Relaxed structures: F-43m SiGe(110) on R-3m KErTe2(10-14)

6 cells of SiGe(110) on 3 of KErTe2(10-14), with [1-1-1] along [20-2-1]; the film is strained by +0.1% and −1.9% in the plane and +0.8% along its normal. The learned potential PET-MAD placed the film on the substrate, for up to three pairs of terminations. DFT then relaxed up to 6 Å on each side of the interface, with the rest of the substrate held and the rest of the film rigid, and the same atoms of each slab alone.

The interface (Er18Ge72H12K18Si72Te36), relaxed in r2SCAN+rVV10:
228
Lattice="0 9.585 0 -13.2855 0 0 0 0 56" pbc="T T F"
Te -8.856 1.958 6.785
Te -4.427 1.958 6.785
Te 0.001 1.958 6.785
K -11.068 8.835 6.922
K -6.639 8.835 6.922
K -2.211 8.835 6.922
Te -8.858 6.11 7.179
Te -4.43 6.11 7.179
Te -0.001 6.11 7.179
Er -11.072 3.94 7.3
Er -6.644 3.94 7.3
Er -2.215 3.94 7.3
K -8.857 1.347 10.264
K -4.428 1.347 10.264
K 0 1.347 10.264
Te -11.074 4.013 10.273
Te -6.645 4.013 10.273
Te -2.217 4.013 10.273
Er -8.86 6.192 10.285
Er -4.432 6.192 10.285
Er -0.003 6.192 10.285
Te -11.073 8.303 10.451
Te -6.645 8.303 10.451
Te -2.216 8.303 10.451
Te -8.857 6.12 13.404
Te -4.428 6.12 13.404
Te 0 6.12 13.404
K -11.071 3.447 13.578
K -6.643 3.447 13.578
K -2.214 3.447 13.578
Er -11.071 8.239 13.578
Er -6.643 8.239 13.578
Er -2.214 8.239 13.578
Te -8.857 0.774 13.753
Te -4.428 0.774 13.753
Te 0 0.774 13.753
Te -11.071 8.166 16.647
Te -6.643 8.166 16.647
Te -2.214 8.166 16.647
Er -8.857 0.7 16.822
Er -4.428 0.7 16.822
Er 0 0.7 16.822
K -8.857 5.493 16.822
K -4.428 5.493 16.822
K 0 5.493 16.822
Te -11.071 2.82 16.997
Te -6.643 2.82 16.997
Te -2.214 2.82 16.997
Te -0.061 0.639 19.832
Te -8.926 0.641 19.881
Te -4.459 0.637 19.89
Er -6.698 2.73 20.018
Er -2.241 2.808 20.04
Er -11.176 2.793 20.058
K -11.127 7.535 20.093
K -2.268 7.547 20.07
K -6.71 7.595 20.13
Te -8.916 4.885 20.273
Te -4.502 4.928 20.335
Te -0.082 4.897 20.537
Te -11.187 2.426 23.025
Te -6.76 2.494 23.003
Te -2.361 2.48 23.008
K -0.098 9.388 23.067
Er -4.625 4.435 23.349
Er -8.999 4.466 23.289
K -8.982 9.472 23.425
K -4.531 9.518 23.586
Te -11.146 6.677 23.741
Te -6.851 6.677 23.775
Er -0.114 4.324 23.961
Te -2.26 6.907 24.597
Ge -6.703 0.372 26.072
Ge -9.233 3.542 26.079
Ge -0.03 0.321 26.151
Ge -2.117 3.612 26.216
Si -4.529 4.098 26.202
Si -11.631 4.008 26.271
Si -6.661 7.513 26.274
Ge -11.648 6.396 26.377
Si -0.467 7.55 26.493
Ge -4.517 6.445 26.587
Si -8.831 1.288 26.688
Si -2.065 1.313 26.752
Si -8.064 4.18 28.146
Ge -8.007 6.585 28.117
Si -10.267 7.433 28.142
Si -5.856 1.069 28.24
Ge -5.777 3.461 28.183
Ge -10.257 0.243 28.265
Ge -3.595 0.291 28.267
Si -12.503 1.061 28.316
Ge -12.451 3.437 28.408
Si -1.385 4.215 28.412
Si -3.524 7.495 28.439
Ge -1.365 6.598 28.464
Ge -6.9 0.24 30.233
Ge -9.071 3.44 30.218
Si -4.761 4.229 30.229
Ge -11.272 6.629 30.216
Si -6.985 7.426 30.189
Ge -0.268 0.239 30.275
Si -9.13 1.045 30.262
Si -2.5 1.058 30.282
Ge -2.532 3.437 30.308
Si -11.3 4.236 30.292
Ge -4.756 6.622 30.288
Si -0.211 7.449 30.324
Ge -10.231 0.237 32.228
Ge -3.588 0.237 32.228
Si -12.462 1.042 32.228
Si -5.819 1.042 32.228
Ge -12.445 3.432 32.228
Ge -5.802 3.432 32.228
Si -8.033 4.237 32.228
Si -1.39 4.237 32.228
Ge -8.016 6.627 32.228
Ge -1.374 6.627 32.228
Si -10.247 7.432 32.228
Si -3.605 7.432 32.228
Ge -6.909 0.237 34.199
Ge -0.267 0.237 34.199
Si -9.14 1.042 34.198
Si -2.498 1.042 34.198
Ge -9.123 3.432 34.199
Ge -2.481 3.432 34.199
Si -11.354 4.237 34.198
Si -4.712 4.237 34.198
Ge -11.338 6.627 34.199
Ge -4.695 6.627 34.199
Si -6.926 7.432 34.198
Si -0.283 7.432 34.198
Ge -10.231 0.237 36.169
Ge -3.588 0.237 36.169
Si -12.462 1.042 36.169
Si -5.819 1.042 36.169
Ge -12.445 3.432 36.169
Ge -5.802 3.432 36.169
Si -8.033 4.237 36.169
Si -1.39 4.237 36.169
Ge -8.016 6.627 36.169
Ge -1.374 6.627 36.169
Si -10.247 7.432 36.169
Si -3.605 7.432 36.169
Ge -6.909 0.237 38.139
Ge -0.267 0.237 38.139
Si -9.14 1.042 38.139
Si -2.498 1.042 38.139
Ge -9.123 3.432 38.139
Ge -2.481 3.432 38.139
Si -11.354 4.237 38.139
Si -4.712 4.237 38.139
Ge -11.338 6.627 38.139
Ge -4.695 6.627 38.139
Si -6.926 7.432 38.139
Si -0.283 7.432 38.139
Ge -10.231 0.237 40.11
Ge -3.588 0.237 40.11
Si -12.462 1.042 40.109
Si -5.819 1.042 40.109
Ge -12.445 3.432 40.11
Ge -5.802 3.432 40.11
Si -8.033 4.237 40.109
Si -1.39 4.237 40.109
Ge -8.016 6.627 40.11
Ge -1.374 6.627 40.11
Si -10.247 7.432 40.109
Si -3.605 7.432 40.109
Ge -6.909 0.237 42.08
Ge -0.267 0.237 42.08
Si -9.14 1.042 42.08
Si -2.498 1.042 42.08
Ge -9.123 3.432 42.08
Ge -2.481 3.432 42.08
Si -11.354 4.237 42.08
Si -4.712 4.237 42.08
Ge -11.338 6.627 42.08
Ge -4.695 6.627 42.08
Si -6.926 7.432 42.08
Si -0.283 7.432 42.08
Ge -10.225 0.235 44.046
Ge -3.582 0.235 44.046
Si -12.458 1.039 44.046
Si -5.815 1.039 44.046
Ge -12.439 3.43 44.046
Ge -5.796 3.43 44.046
Si -8.029 4.234 44.046
Si -1.386 4.234 44.046
Ge -8.01 6.625 44.046
Ge -1.368 6.625 44.046
Si -10.243 7.429 44.046
Si -3.601 7.429 44.046
Ge -6.9 0.232 46.015
Ge -0.257 0.232 46.015
Si -9.134 1.036 46.017
Si -2.491 1.036 46.017
Ge -9.114 3.427 46.015
Ge -2.471 3.427 46.015
Si -11.348 4.231 46.017
Si -4.705 4.231 46.017
Ge -11.329 6.622 46.015
Ge -4.686 6.622 46.015
Si -6.92 7.426 46.017
Si -0.277 7.426 46.017
Ge -10.235 0.22 47.959
Ge -3.592 0.22 47.959
Si -12.449 1.042 47.972
Si -5.807 1.042 47.972
Ge -12.449 3.414 47.959
Ge -5.806 3.414 47.959
Si -8.021 4.237 47.972
Si -1.378 4.237 47.972
Ge -8.02 6.609 47.959
Ge -1.378 6.609 47.959
Si -10.235 7.432 47.972
Si -3.592 7.432 47.972
H -13.199 0.542 49.161
H -6.556 0.542 49.161
H -9.479 0.734 49.196
H -2.837 0.734 49.196
H -8.771 3.737 49.161
H -2.128 3.737 49.161
H -11.694 3.929 49.196
H -5.051 3.929 49.196
H -10.985 6.932 49.161
H -4.342 6.932 49.161
H -7.265 7.123 49.196
H -0.622 7.123 49.196

The strained slab of F-43m SiGe(110) alone (Ge72H12Si72), relaxed in r2SCAN+rVV10:
156
Lattice="0 9.585 0 -13.2855 0 0 0 0 38.4" pbc="T T F"
Ge -6.785 0.338 7.611
Ge -0.144 0.341 7.612
Ge -8.999 3.53 7.612
Ge -2.358 3.538 7.612
Ge -11.215 6.726 7.612
Ge -4.572 6.732 7.612
Si -8.843 1.26 8.399
Si -2.2 1.267 8.399
Si -11.056 4.456 8.399
Si -4.415 4.462 8.4
Si -13.27 7.655 8.398
Si -6.63 7.653 8.4
Si -12.623 1.06 9.822
Si -5.981 1.06 9.821
Si -8.195 4.252 9.822
Si -1.552 4.257 9.822
Si -10.41 7.447 9.823
Si -3.766 7.452 9.822
Ge -10.368 0.254 9.901
Ge -3.725 0.259 9.9
Ge -12.583 3.451 9.901
Ge -5.938 3.452 9.901
Ge -8.154 6.644 9.901
Ge -1.511 6.648 9.9
Ge -7.014 0.269 11.846
Ge -0.372 0.27 11.846
Ge -9.229 3.462 11.847
Ge -2.587 3.465 11.846
Ge -11.445 6.658 11.847
Ge -4.801 6.66 11.846
Si -9.255 1.069 11.877
Si -2.613 1.072 11.878
Si -11.469 4.265 11.877
Si -4.827 4.268 11.878
Si -7.042 7.461 11.877
Si -0.399 7.462 11.877
Ge -10.354 0.261 13.838
Ge -3.711 0.261 13.838
Si -12.585 1.065 13.837
Si -5.942 1.065 13.837
Ge -12.568 3.456 13.838
Ge -5.925 3.456 13.838
Si -8.156 4.261 13.837
Si -1.514 4.261 13.837
Ge -8.14 6.651 13.838
Ge -1.497 6.651 13.838
Si -10.37 7.455 13.837
Si -3.728 7.455 13.837
Ge -7.032 0.261 15.808
Ge -0.39 0.261 15.808
Si -9.263 1.065 15.808
Si -2.621 1.065 15.808
Ge -9.247 3.456 15.808
Ge -2.604 3.456 15.808
Si -11.478 4.261 15.808
Si -4.835 4.261 15.808
Ge -11.461 6.651 15.808
Ge -4.818 6.651 15.808
Si -7.049 7.455 15.808
Si -0.406 7.455 15.808
Ge -10.354 0.261 17.778
Ge -3.711 0.261 17.778
Si -12.585 1.065 17.778
Si -5.942 1.065 17.778
Ge -12.568 3.456 17.778
Ge -5.925 3.456 17.778
Si -8.156 4.261 17.778
Si -1.514 4.261 17.778
Ge -8.14 6.651 17.778
Ge -1.497 6.651 17.778
Si -10.37 7.455 17.778
Si -3.728 7.455 17.778
Ge -7.032 0.261 19.749
Ge -0.39 0.261 19.749
Si -9.263 1.065 19.748
Si -2.621 1.065 19.748
Ge -9.247 3.456 19.749
Ge -2.604 3.456 19.749
Si -11.478 4.261 19.748
Si -4.835 4.261 19.748
Ge -11.461 6.651 19.749
Ge -4.818 6.651 19.749
Si -7.049 7.455 19.748
Si -0.406 7.455 19.748
Ge -10.354 0.261 21.719
Ge -3.711 0.261 21.719
Si -12.585 1.065 21.719
Si -5.942 1.065 21.719
Ge -12.568 3.456 21.719
Ge -5.925 3.456 21.719
Si -8.156 4.261 21.719
Si -1.514 4.261 21.719
Ge -8.14 6.651 21.719
Ge -1.497 6.651 21.719
Si -10.37 7.455 21.719
Si -3.728 7.455 21.719
Ge -7.032 0.261 23.689
Ge -0.39 0.261 23.689
Si -9.263 1.065 23.689
Si -2.621 1.065 23.689
Ge -9.247 3.456 23.689
Ge -2.604 3.456 23.689
Si -11.478 4.261 23.689
Si -4.835 4.261 23.689
Ge -11.461 6.651 23.689
Ge -4.818 6.651 23.689
Si -7.049 7.455 23.689
Si -0.406 7.455 23.689
Ge -10.348 0.259 25.655
Ge -3.705 0.259 25.655
Si -12.581 1.063 25.656
Si -5.938 1.063 25.656
Ge -12.562 3.454 25.655
Ge -5.919 3.454 25.655
Si -8.152 4.258 25.656
Si -1.51 4.258 25.656
Ge -8.133 6.649 25.655
Ge -1.491 6.649 25.655
Si -10.367 7.453 25.656
Si -3.724 7.453 25.656
Ge -7.023 0.256 27.624
Ge -0.38 0.256 27.624
Si -9.257 1.06 27.627
Si -2.614 1.06 27.627
Ge -9.237 3.451 27.624
Ge -2.595 3.451 27.624
Si -11.471 4.255 27.627
Si -4.828 4.255 27.627
Ge -11.452 6.646 27.624
Ge -4.809 6.646 27.624
Si -7.043 7.45 27.627
Si -0.4 7.45 27.627
Ge -10.358 0.243 29.569
Ge -3.715 0.243 29.569
Si -12.572 1.066 29.581
Si -5.93 1.066 29.581
Ge -12.572 3.438 29.569
Ge -5.929 3.438 29.569
Si -8.144 4.261 29.581
Si -1.501 4.261 29.581
Ge -8.143 6.633 29.569
Ge -1.501 6.633 29.569
Si -10.358 7.456 29.581
Si -3.715 7.456 29.581
H -6.679 0.565 30.77
H -0.037 0.565 30.77
H -9.602 0.757 30.806
H -2.96 0.757 30.806
H -8.894 3.76 30.77
H -2.251 3.76 30.77
H -11.817 3.952 30.806
H -5.174 3.952 30.806
H -11.108 6.955 30.77
H -4.465 6.955 30.77
H -7.388 7.147 30.806
H -0.745 7.147 30.806
